Relaxed point defects in CaSr4O5 (R-3m)

Each is one defect in a periodic cell, named by the atoms that it adds and removes. Nearby atoms may have rearranged, and its site needn't be the most stable one. Unless it was free, the lattice is the bulk crystal's, which may come from another functional.

One O vacancy (Ca9O44Sr36), relaxed in r2SCAN:
89
Lattice="5.3947 9.3438 0 -10.7893 0 0 1.7982 13.4966 14.7071" pbc="T T T"
Ca -10.786 0.002 -0.001
Ca -3.6 0.002 -0.001
Ca -1.798 3.032 0.04
Ca -5.391 3.117 0.004
Ca 1.795 3.117 0.004
Ca -7.193 6.225 -0.001
Ca -3.668 6.271 0.04
Ca 0.071 6.27 0.04
Ca -1.798 9.34 0.004
O -7.193 4.154 1.348
O -5.399 7.27 1.349
O 1.803 7.27 1.349
O -3.598 10.381 1.348
O 0.001 10.381 1.348
O 3.597 10.377 1.349
O -3.614 4.143 1.357
O 0.017 4.143 1.358
O -1.798 7.287 1.358
Sr -1.798 5.191 2.819
Sr 3.597 8.306 2.849
Sr -1.799 11.42 2.839
Sr -5.4 5.186 2.855
Sr 1.804 5.185 2.856
Sr -3.595 8.313 2.857
Sr -0.002 8.313 2.856
Sr 1.791 11.418 2.855
Sr 5.402 11.418 2.857
O -3.598 6.23 4.346
O 0.001 6.23 4.345
O -0.002 12.457 4.349
O 3.596 12.456 4.346
O -7.192 6.229 4.352
O -5.395 9.344 4.353
O -1.799 9.347 4.351
O 1.799 9.344 4.352
O -3.594 12.456 4.351
Sr -1.799 7.265 5.844
Sr 1.798 7.267 5.849
Sr 1.8 13.497 5.842
Sr 5.392 13.498 5.844
Sr -5.394 7.268 5.852
Sr -3.596 10.382 5.855
Sr -0.001 10.385 5.85
Sr 3.598 10.382 5.852
Sr -1.797 13.494 5.85
O -0.001 8.307 7.346
O 1.796 11.422 7.35
O -3.595 14.534 7.346
O 0.001 14.532 7.35
O 3.595 14.534 7.345
O -7.194 8.305 7.352
O -3.595 8.305 7.351
O -5.395 11.422 7.351
O -1.796 11.421 7.352
Sr -8.996 9.347 8.845
Sr -1.794 9.346 8.846
Sr -7.198 12.461 8.845
Sr -3.592 12.461 8.846
Sr -5.395 15.573 8.846
Sr -1.797 15.567 8.845
Sr 1.798 15.567 8.845
Sr -5.395 9.344 8.861
Sr 0.001 12.459 8.86
O -7.201 10.387 10.345
O -3.589 10.386 10.345
O -5.395 13.506 10.347
O -3.605 16.607 10.347
O 0 16.602 10.345
O 3.604 16.607 10.347
O 0 10.38 10.357
O -1.8 13.497 10.357
O 1.8 13.498 10.357
Sr -5.395 11.472 11.824
Sr -1.843 17.623 11.824
Sr 1.843 17.623 11.824
Sr -8.989 11.419 11.863
Sr -1.801 11.419 11.863
Sr -7.193 14.535 11.864
Sr -3.597 14.535 11.864
Sr 0 14.537 11.863
Sr -5.395 17.649 11.864
O -7.204 12.474 13.369
O -3.585 12.474 13.369
O 0 12.458 13.369
O -5.395 15.573 13.361
O -1.806 15.555 13.369
O 1.806 15.555 13.369
O -3.616 18.69 13.369
O 3.616 18.689 13.369
